Relaxed structures from a DFT study of these cases:
- W on Zr's site in ZrSi2 (Cmcm)
- off-center W on Si's site in ZrSi2 (Cmcm)

They can include metastable forms and reference structures, such as a clean host or a free molecule. Learned potentials proposed many of the starting structures, and made any amorphous part.

A periodic cell (Si144WZr71), relaxed in r2SCAN:
216
Lattice="-11.0661 0 10.9963 -11.0661 0 -10.9963 0 -14.8708 10.9963" pbc="T T T"
Si -12.923 -0.736 -8.265
Si -9.225 -0.769 -8.248
Si -9.222 -3.709 -6.415
Zr -11.07 -1.57 -6.418
Si -11.068 -8.203 -4.58
Zr -12.911 -5.86 -4.582
Zr -9.221 -5.858 -4.581
Si -11.064 -3.718 -4.582
Si -7.374 -3.714 -4.579
Si -16.6 -0.768 -4.584
Si -12.91 -0.768 -4.584
Si -9.219 -0.769 -4.581
Si -5.52 -0.736 -4.564
Si -9.215 -3.706 -2.751
Zr -14.755 -1.573 -2.75
Si -11.067 -6.668 -2.748
Si -16.601 -3.71 -2.75
Si -12.909 -3.71 -2.75
Si -5.533 -3.714 -2.745
Zr -11.062 -1.572 -2.749
Zr -7.363 -1.561 -2.745
Zr -11.081 -13.297 -0.916
Si -14.755 -8.196 -0.916
Si -11.073 -8.204 -0.916
Si -7.381 -8.208 -0.916
Zr -16.599 -5.858 -0.916
Zr -12.91 -5.858 -0.916
Zr -9.221 -5.857 -0.916
Zr -5.533 -5.865 -0.916
Si -14.755 -3.72 -0.916
Si -11.062 -3.718 -0.916
Si -7.368 -3.719 -0.916
Si -20.292 -0.767 -0.916
Si -16.6 -0.769 -0.916
Si -12.91 -0.769 -0.916
Si -9.217 -0.767 -0.916
Si -5.496 -0.76 -0.916
Si -1.881 -0.76 -0.916
Si -11.07 -11.155 0.914
Si -7.38 -11.153 0.916
Zr -12.917 -9.028 0.91
Zr -9.226 -9.016 0.916
Si -14.755 -6.666 0.917
Si -11.067 -6.668 0.915
Si -7.379 -6.672 0.916
Si -20.295 -3.706 0.918
Si -16.601 -3.71 0.917
Si -12.909 -3.71 0.917
Si -9.215 -3.706 0.918
Si -5.533 -3.714 0.913
Si -1.844 -3.714 0.913
Zr -18.448 -1.572 0.916
Zr -14.755 -1.573 0.918
Zr -11.062 -1.572 0.916
Zr -7.363 -1.561 0.912
Zr -3.689 -1.579 0.918
Zr -14.755 -13.289 2.744
Zr -11.083 -13.298 2.732
Si -12.909 -11.161 2.745
Si -9.223 -11.163 2.75
Si -18.441 -8.203 2.747
Si -14.755 -8.203 2.746
Si -11.068 -8.203 2.747
Si -7.379 -8.207 2.749
Si -3.689 -8.208 2.75
Zr -20.289 -5.858 2.748
Zr -16.599 -5.86 2.75
Zr -12.911 -5.86 2.75
Zr -9.221 -5.858 2.748
Zr -5.533 -5.862 2.749
Zr -1.844 -5.862 2.749
Si -18.445 -3.718 2.75
Si -11.064 -3.718 2.75
Si -7.374 -3.714 2.747
Si -3.689 -3.723 2.75
Si -0.003 -3.714 2.747
Si -9.219 -0.769 2.748
Si -5.52 -0.736 2.731
Zr -7.379 -13.298 2.751
Si -14.755 -3.72 2.751
Si -16.6 -0.768 2.751
Si -12.91 -0.768 2.751
Si -12.915 -14.098 4.579
Si -9.222 -14.101 4.582
Si -14.755 -11.153 4.582
Si -11.066 -11.155 4.58
Si -7.378 -11.155 4.584
Si -3.689 -11.153 4.582
Zr -16.599 -9.014 4.579
Zr -12.91 -9.014 4.579
Zr -9.222 -9.017 4.582
Zr -5.533 -9.014 4.584
Si -18.444 -6.669 4.582
Si -14.755 -6.671 4.582
Si -11.066 -6.669 4.582
Si -7.378 -6.669 4.582
Si -3.689 -6.671 4.582
Si -16.597 -3.71 4.585
Si -12.912 -3.71 4.585
Si -9.222 -3.709 4.582
Si -5.531 -3.71 4.578
Si -1.846 -3.71 4.578
Zr -18.439 -1.57 4.585
Zr -14.755 -1.569 4.586
Zr -11.07 -1.57 4.585
Zr -7.373 -1.57 4.579
Zr -3.689 -1.569 4.577
Zr -18.445 -13.298 6.413
Zr -14.755 -13.297 6.418
Zr -11.065 -13.298 6.413
Zr -7.361 -13.298 6.431
Zr -3.689 -13.289 6.42
Si -16.599 -11.16 6.413
Si -12.91 -11.16 6.413
Si -9.22 -11.163 6.414
Si -5.534 -11.161 6.419
Si -18.445 -8.207 6.414
Si -14.755 -8.208 6.414
Si -11.065 -8.207 6.414
Si -7.375 -8.203 6.416
Si -3.689 -8.203 6.418
Zr -16.599 -5.862 6.415
Zr -12.91 -5.862 6.415
Zr -9.223 -5.858 6.416
Zr -5.533 -5.86 6.414
Si -14.755 -3.723 6.414
Si -11.069 -3.714 6.417
Si -7.379 -3.718 6.414
Si -3.689 -3.72 6.413
Si -9.225 -0.769 6.415
Si -12.923 -0.736 6.432
Si -16.6 -14.104 8.247
Si -12.91 -14.104 8.247
Si -9.213 -14.101 8.249
Si -18.446 -11.153 8.248
Si -14.755 -11.151 8.247
Si -11.064 -11.153 8.248
Si -7.373 -11.155 8.249
Si -0.004 -11.155 8.249
Zr -20.292 -9.016 8.248
Zr -16.6 -9.014 8.247
Zr -12.909 -9.014 8.247
Zr -9.217 -9.016 8.248
Si -18.445 -6.672 8.247
Si -14.755 -6.672 8.246
Si -11.065 -6.672 8.247
Si -7.377 -6.668 8.249
Si -3.689 -6.666 8.247
Si -9.229 -3.706 8.246
Zr -14.755 -1.579 8.246
Zr -7.382 -1.572 8.247
Si -5.463 -14.045 8.298
Si -3.689 -11.176 8.273
Zr -5.526 -9.028 8.253
Zr -1.851 -9.028 8.253
Si -12.91 -3.714 8.251
Zr -11.08 -1.561 8.252
Zr -18.444 -13.299 10.08
Zr -14.755 -13.297 10.08
Zr -11.065 -13.299 10.08
Zr -7.362 -13.297 10.08
W -3.689 -13.143 10.08
Si -20.29 -11.165 10.08
Si -16.6 -11.16 10.08
Si -12.909 -11.16 10.08
Si -9.22 -11.165 10.08
Si -5.514 -11.176 10.08
Si -1.863 -11.176 10.08
Si -14.755 -8.208 10.08
Si -11.063 -8.208 10.08
Si -7.371 -8.204 10.08
Zr -12.91 -5.865 10.08
Zr -9.222 -5.857 10.08
Si -14.755 -3.732 10.08
Si -11.076 -3.719 10.08
Si -7.381 -3.718 10.08
Si -20.297 -14.101 11.911
Si -16.6 -14.104 11.913
Si -12.91 -14.104 11.913
Si -9.213 -14.101 11.911
Si -5.463 -14.045 11.862
Si -1.915 -14.045 11.862
Si -14.755 -11.151 11.913
Si -11.064 -11.153 11.912
Si -7.373 -11.155 11.911
Si -3.689 -11.176 11.886
Zr -16.6 -9.014 11.913
Zr -12.909 -9.014 11.913
Zr -9.217 -9.016 11.912
Zr -5.526 -9.028 11.907
Si -14.755 -6.672 11.914
Si -11.065 -6.672 11.913
Si -7.377 -6.668 11.911
Zr -11.08 -1.561 11.908
Zr -14.755 -13.297 13.742
Zr -11.065 -13.298 13.747
Zr -7.361 -13.298 13.729
Si -16.599 -11.16 13.747
Si -12.91 -11.16 13.747
Si -9.22 -11.163 13.746
Si -5.534 -11.161 13.741
Si -11.065 -8.207 13.746
Si -16.594 -14.098 15.581
Si -12.915 -14.098 15.581
Si -9.222 -14.101 15.578
Si -5.528 -14.098 15.575
Si -11.066 -11.155 15.58
Si -7.378 -11.155 15.576
Zr -12.91 -9.014 15.581
Zr -9.222 -9.017 15.578
Si -11.066 -6.669 15.578
Zr -11.083 -13.298 17.428
Si -12.909 -11.161 17.415
Si -9.223 -11.163 17.41
Si -9.23 -14.101 19.246
Si -12.981 -14.045 19.295

A periodic cell (Si143WZr72), relaxed in r2SCAN:
216
Lattice="-11.0661 0 10.9963 -11.0661 0 -10.9963 0 -14.8708 10.9963" pbc="T T T"
Si -12.91 -0.781 -8.235
Si -9.224 -0.805 -8.242
Si -9.226 -3.719 -6.414
Zr -11.069 -1.579 -6.411
Si -11.069 -8.2 -4.583
Zr -12.91 -5.863 -4.582
Zr -9.224 -5.864 -4.582
Si -11.067 -3.725 -4.581
Si -7.379 -3.725 -4.578
Si -16.597 -0.769 -4.58
Si -12.91 -0.762 -4.578
Si -9.224 -0.769 -4.58
Si -5.542 -0.78 -4.591
Si -11.067 -6.668 -2.749
Si -12.91 -3.716 -2.749
Si -9.223 -3.717 -2.749
Si -5.529 -3.703 -2.749
Zr -14.752 -1.578 -2.749
Zr -11.068 -1.578 -2.749
Zr -7.386 -1.578 -2.749
Si -1.844 -0.47 -1.076
Si -14.752 -8.2 -0.915
Si -11.069 -8.2 -0.915
Si -7.379 -8.203 -0.919
Zr -16.597 -5.864 -0.917
Zr -12.91 -5.863 -0.917
Zr -9.224 -5.864 -0.917
Zr -5.531 -5.855 -0.917
Si -14.754 -3.725 -0.917
Si -11.067 -3.725 -0.917
Si -7.379 -3.725 -0.92
Si -20.278 -0.78 -0.908
Si -16.597 -0.769 -0.918
Si -12.91 -0.762 -0.92
Si -9.224 -0.769 -0.918
Si -5.542 -0.78 -0.908
Zr -10.966 -13.314 -0.809
Si -14.761 -11.147 0.931
Si -11.06 -11.147 0.931
Si -7.371 -11.147 0.92
Zr -12.91 -9.013 0.918
Zr -9.223 -9.007 0.917
Si -14.751 -6.667 0.918
Si -11.07 -6.667 0.918
Si -7.378 -6.666 0.916
Si -16.594 -3.719 0.916
Si -12.91 -3.715 0.916
Si -9.226 -3.719 0.916
Si -5.523 -3.709 0.915
Si -1.844 -3.699 0.905
Zr -18.439 -1.59 0.917
Zr -14.752 -1.579 0.913
Zr -11.069 -1.579 0.913
Zr -7.382 -1.59 0.917
Zr -3.676 -1.554 0.899
Zr -7.377 -13.297 2.749
Si -18.443 -8.203 2.749
Si -7.377 -8.203 2.749
Si -3.686 -8.201 2.747
Zr -20.29 -5.861 2.747
Zr -5.531 -5.861 2.747
Zr -1.844 -5.855 2.744
Si -18.443 -3.73 2.749
Si -7.377 -3.73 2.749
Si -3.687 -3.715 2.738
Si -16.597 -0.805 2.744
Si -12.91 -0.781 2.737
Si -9.224 -0.805 2.744
Zr -14.761 -13.301 2.763
Zr -11.06 -13.301 2.763
Si -16.604 -11.155 2.758
Si -12.91 -11.163 2.754
Si -9.217 -11.155 2.758
Si -14.752 -8.201 2.751
Si -11.069 -8.201 2.751
Zr -16.597 -5.861 2.751
Zr -12.91 -5.855 2.754
Zr -9.224 -5.861 2.751
Si -14.753 -3.715 2.76
Si -11.068 -3.715 2.76
Si -5.531 -0.805 2.754
Si -12.91 -14.101 4.588
Si -9.22 -14.116 4.58
Si -18.437 -11.147 4.578
Si -14.756 -11.147 4.584
Si -11.065 -11.147 4.584
Si -7.384 -11.147 4.578
Zr -16.599 -9.006 4.583
Zr -12.91 -9.009 4.584
Zr -9.222 -9.006 4.583
Zr -5.532 -9.007 4.582
Si -18.444 -6.666 4.582
Si -14.753 -6.663 4.584
Si -11.068 -6.663 4.584
Si -7.377 -6.666 4.582
Si -3.685 -6.667 4.58
Si -16.589 -3.709 4.583
Si -12.91 -3.699 4.593
Si -9.231 -3.709 4.583
Si -5.528 -3.719 4.582
Si -1.844 -3.715 4.582
Zr -18.448 -1.59 4.581
Zr -14.742 -1.554 4.599
Zr -11.079 -1.554 4.599
Zr -7.372 -1.59 4.581
Zr -3.686 -1.579 4.586
Zr -3.789 -13.314 6.307
Zr -18.436 -13.299 6.413
Zr -14.758 -13.296 6.413
Zr -11.063 -13.296 6.413
Zr -7.385 -13.299 6.413
Si -16.599 -11.156 6.415
Si -12.91 -11.157 6.416
Si -9.222 -11.156 6.415
Si -5.543 -11.16 6.409
Si -18.445 -8.203 6.417
Si -14.754 -8.197 6.416
Si -11.067 -8.197 6.416
Si -7.376 -8.203 6.417
Si -3.686 -8.2 6.413
Zr -16.598 -5.855 6.415
Zr -12.91 -5.852 6.417
Zr -9.223 -5.855 6.415
Zr -5.531 -5.864 6.415
Si -14.748 -3.701 6.426
Si -11.073 -3.701 6.426
Si -7.376 -3.725 6.418
Si -3.688 -3.725 6.415
Si -9.212 -0.78 6.406
Si -12.91 -0.47 6.574
Si -16.597 -14.105 8.247
Si -12.91 -14.095 8.247
Si -9.224 -14.105 8.247
Si -5.544 -14.133 8.247
W -1.844 -13.31 8.247
Si -3.662 -11.201 8.247
Si -18.443 -11.149 8.247
Si -14.756 -11.148 8.247
Si -11.065 -11.148 8.247
Si -7.378 -11.149 8.247
Zr -20.29 -9.02 8.247
Zr -16.598 -9.008 8.247
Zr -12.91 -9.01 8.247
Zr -9.223 -9.008 8.247
Zr -5.531 -9.02 8.247
Zr -1.844 -9.024 8.247
Si -18.443 -6.669 8.247
Si -14.753 -6.66 8.247
Si -11.067 -6.66 8.247
Si -7.378 -6.669 8.247
Si -3.688 -6.668 8.247
Si -12.91 -3.686 8.247
Si -9.226 -3.703 8.247
Si -5.531 -3.717 8.247
Zr -7.369 -1.578 8.247
Zr -14.756 -1.54 8.247
Zr -11.064 -1.54 8.247
Zr -18.436 -13.299 10.082
Zr -14.758 -13.296 10.082
Zr -11.063 -13.296 10.082
Zr -7.385 -13.299 10.082
Si -20.278 -11.16 10.085
Si -16.599 -11.156 10.08
Si -12.91 -11.157 10.079
Si -9.222 -11.156 10.08
Si -5.543 -11.16 10.085
Si -1.844 -11.202 10.076
Si -14.754 -8.197 10.078
Si -11.067 -8.197 10.078
Si -7.376 -8.203 10.078
Zr -12.91 -5.852 10.078
Zr -9.223 -5.855 10.079
Si -14.748 -3.701 10.069
Si -11.073 -3.701 10.069
Si -7.376 -3.725 10.076
Zr -3.789 -13.314 10.188
Si -20.243 -14.14 11.949
Si -16.601 -14.116 11.914
Si -12.91 -14.101 11.906
Si -9.22 -14.116 11.914
Si -5.577 -14.14 11.949
Si -14.756 -11.147 11.91
Si -11.065 -11.147 11.91
Si -7.384 -11.147 11.916
Zr -16.599 -9.006 11.911
Zr -12.91 -9.009 11.911
Zr -9.222 -9.006 11.911
Zr -5.532 -9.007 11.913
Si -14.753 -6.663 11.911
Si -11.068 -6.663 11.911
Si -7.377 -6.666 11.912
Si -9.231 -3.709 11.911
Zr -11.079 -1.554 11.895
Si -1.844 -14.131 11.953
Zr -14.761 -13.301 13.732
Zr -11.06 -13.301 13.732
Zr -7.377 -13.297 13.745
Si -16.604 -11.155 13.737
Si -12.91 -11.163 13.74
Si -9.217 -11.155 13.737
Si -11.069 -8.201 13.743
Si -11.068 -3.715 13.734
Si -16.644 -14.14 15.542
Si -12.91 -14.131 15.537
Si -9.177 -14.14 15.542
Si -5.535 -14.116 15.577
Si -14.761 -11.147 15.563
Si -11.06 -11.147 15.563
Zr -12.91 -9.013 15.576
Zr -9.223 -9.007 15.578
Si -11.07 -6.667 15.576
Zr -10.966 -13.314 17.303
Si -12.91 -11.202 17.415
Si -9.212 -11.16 17.406
Si -9.21 -14.133 19.244
Si -11.093 -11.201 19.244

A periodic cell (Si143WZr72), relaxed in r2SCAN:
216
Lattice="-11.0661 0 10.9963 -11.0661 0 -10.9963 0 -14.8708 10.9963" pbc="T T T"
Si -12.91 -0.734 -8.262
Si -9.221 -0.764 -8.25
Si -12.91 -3.715 -6.408
Si -9.222 -3.713 -6.414
Zr -11.069 -1.576 -6.416
Si -11.031 -8.188 -4.622
Zr -12.91 -5.875 -4.58
Zr -9.219 -5.86 -4.577
Si -11.069 -3.729 -4.58
Si -7.378 -3.72 -4.58
Si -16.598 -0.777 -4.581
Si -12.91 -0.777 -4.578
Si -9.222 -0.777 -4.581
Si -5.534 -0.764 -4.579
Si -11.062 -6.739 -2.717
Si -16.599 -3.718 -2.746
Si -12.91 -3.731 -2.744
Si -9.222 -3.718 -2.746
Si -5.53 -3.705 -2.747
Zr -14.754 -1.582 -2.748
Zr -11.067 -1.582 -2.748
Zr -7.378 -1.574 -2.746
Zr -11.059 -13.262 -0.916
W -12.91 -10.872 -0.916
Si -14.684 -8.398 -0.916
Si -11.137 -8.398 -0.916
Si -7.375 -8.2 -0.916
Zr -16.606 -5.866 -0.916
Zr -12.91 -5.887 -0.916
Zr -9.215 -5.866 -0.916
Zr -5.53 -5.854 -0.916
Si -14.754 -3.735 -0.916
Si -11.066 -3.735 -0.916
Si -7.381 -3.724 -0.916
Si -3.687 -3.711 -0.916
Si -16.598 -0.771 -0.916
Si -12.91 -0.777 -0.916
Si -9.223 -0.771 -0.916
Si -20.296 -0.735 -0.916
Si -5.524 -0.735 -0.916
Si -1.844 -0.697 -0.916
Si -14.729 -11.155 0.911
Si -11.092 -11.155 0.911
Zr -9.201 -9.009 0.928
Si -14.759 -6.739 0.884
Si -11.062 -6.739 0.884
Si -7.374 -6.664 0.915
Si -20.291 -3.705 0.914
Si -16.599 -3.718 0.913
Si -12.91 -3.731 0.911
Si -9.222 -3.718 0.913
Si -5.53 -3.705 0.914
Si -1.844 -3.704 0.915
Zr -18.443 -1.574 0.913
Zr -14.754 -1.582 0.915
Zr -11.067 -1.582 0.915
Zr -7.378 -1.574 0.913
Zr -3.684 -1.566 0.917
Zr -12.91 -8.977 1.063
Zr -7.376 -13.298 2.749
Si -9.227 -11.153 2.744
Si -18.444 -8.194 2.748
Si -7.377 -8.194 2.748
Si -3.692 -8.193 2.745
Zr -20.286 -5.856 2.744
Zr -16.602 -5.86 2.744
Zr -12.91 -5.875 2.748
Zr -9.219 -5.86 2.744
Zr -5.534 -5.856 2.744
Zr -1.844 -5.855 2.744
Si -18.443 -3.72 2.747
Si -14.752 -3.729 2.747
Si -11.069 -3.729 2.747
Si -7.378 -3.72 2.747
Si -3.688 -3.714 2.742
Si -16.598 -0.777 2.748
Si -12.91 -0.777 2.745
Si -9.222 -0.777 2.748
Si -5.534 -0.764 2.746
Zr -14.763 -13.299 2.777
Zr -11.057 -13.299 2.777
Si -12.91 -11.172 2.801
Si -14.79 -8.188 2.789
Si -11.031 -8.188 2.789
Si -12.91 -14.109 4.592
Si -9.22 -14.109 4.588
Si -7.377 -11.151 4.582
Si -14.76 -11.148 4.601
Si -11.061 -11.148 4.601
Zr -16.609 -9.005 4.593
Zr -12.91 -9.006 4.606
Zr -9.212 -9.005 4.593
Zr -5.542 -9.005 4.571
Si -18.443 -6.656 4.582
Si -7.377 -6.656 4.582
Si -14.758 -6.644 4.593
Si -11.063 -6.644 4.593
Si -3.692 -6.644 4.571
Si -16.599 -3.713 4.581
Si -12.91 -3.715 4.575
Si -9.222 -3.713 4.581
Si -5.533 -3.713 4.583
Zr -18.443 -1.577 4.582
Zr -14.752 -1.576 4.583
Zr -11.069 -1.576 4.583
Zr -7.377 -1.577 4.582
Zr -3.686 -1.576 4.581
Zr -18.443 -13.298 6.414
Zr -14.757 -13.3 6.425
Zr -11.064 -13.3 6.425
Zr -7.378 -13.298 6.414
Zr -3.697 -13.299 6.387
Si -16.599 -11.159 6.419
Si -12.91 -11.16 6.429
Si -9.222 -11.159 6.419
Si -5.528 -11.153 6.42
Si -18.443 -8.194 6.416
Si -14.758 -8.193 6.419
Si -11.063 -8.193 6.419
Si -7.378 -8.194 6.416
Si -3.724 -8.188 6.374
Zr -16.6 -5.856 6.42
Zr -12.91 -5.855 6.42
Zr -9.22 -5.856 6.42
Zr -5.536 -5.86 6.419
Si -14.754 -3.714 6.422
Si -11.067 -3.714 6.422
Si -7.377 -3.72 6.416
Si -3.686 -3.729 6.416
Si -9.221 -0.764 6.417
Si -12.91 -0.734 6.429
Zr -1.844 -8.977 8.1
Si -16.597 -14.11 8.247
Si -12.91 -14.112 8.25
Si -9.224 -14.11 8.247
Si -5.534 -14.086 8.241
Zr -20.267 -9.009 8.235
Zr -16.595 -9.005 8.247
Zr -12.91 -9.004 8.25
Zr -9.225 -9.005 8.247
Zr -5.554 -9.009 8.235
Si -18.44 -6.664 8.248
Si -7.381 -6.664 8.248
Si -12.91 -3.704 8.249
Si -9.225 -3.705 8.249
Zr -14.751 -1.566 8.247
Zr -11.07 -1.566 8.247
Si -3.663 -11.155 8.252
Si -0.026 -11.155 8.252
Si -18.436 -11.147 8.25
Si -14.751 -11.148 8.253
Si -11.07 -11.148 8.253
Si -7.385 -11.147 8.25
Si -14.754 -6.662 8.251
Si -11.066 -6.662 8.251
Si -3.693 -6.739 8.279
Zr -7.377 -1.574 8.251
Zr -18.426 -13.298 10.08
Zr -14.752 -13.3 10.08
Zr -11.069 -13.3 10.08
Zr -7.394 -13.298 10.08
Zr -3.695 -13.262 10.08
Si -20.251 -11.15 10.08
Si -16.587 -11.157 10.08
Si -12.91 -11.157 10.08
Si -9.234 -11.157 10.08
Si -5.57 -11.15 10.08
Si -14.754 -8.198 10.08
Si -11.067 -8.198 10.08
Si -7.379 -8.2 10.08
Zr -12.91 -5.854 10.08
Zr -9.225 -5.854 10.08
Si -11.068 -3.711 10.08
Si -7.374 -3.724 10.08
Si -20.287 -14.086 11.919
Si -16.597 -14.11 11.913
Si -12.91 -14.112 11.91
Si -9.224 -14.11 11.913
Si -5.534 -14.086 11.919
Si -1.844 -13.999 11.909
Si -18.436 -11.147 11.91
Si -14.751 -11.148 11.907
Si -11.07 -11.148 11.907
Si -7.385 -11.147 11.91
Zr -16.595 -9.005 11.913
Zr -12.91 -9.004 11.91
Zr -9.225 -9.005 11.913
Zr -5.554 -9.009 11.925
Si -14.754 -6.662 11.909
Si -11.066 -6.662 11.909
Si -7.381 -6.664 11.911
Zr -11.07 -1.566 11.913
Zr -14.757 -13.3 13.735
Zr -11.064 -13.3 13.735
Zr -7.378 -13.298 13.746
Si -16.599 -11.159 13.741
Si -12.91 -11.16 13.731
Si -9.222 -11.159 13.741
Si -5.528 -11.153 13.74
Si -11.063 -8.193 13.741
Si -11.067 -3.714 13.738
Si -16.601 -14.109 15.572
Si -12.91 -14.109 15.568
Si -9.22 -14.109 15.572
Si -5.534 -14.109 15.584
Si -7.377 -11.151 15.578
Si -14.76 -11.148 15.559
Si -11.061 -11.148 15.559
Zr -12.91 -9.006 15.554
Zr -9.212 -9.005 15.567
Si -11.063 -6.644 15.567
Zr -11.057 -13.299 17.383
Si -12.91 -11.172 17.359
Si -9.227 -11.153 17.416
Si -9.221 -14.086 19.237
Si -12.91 -13.999 19.248
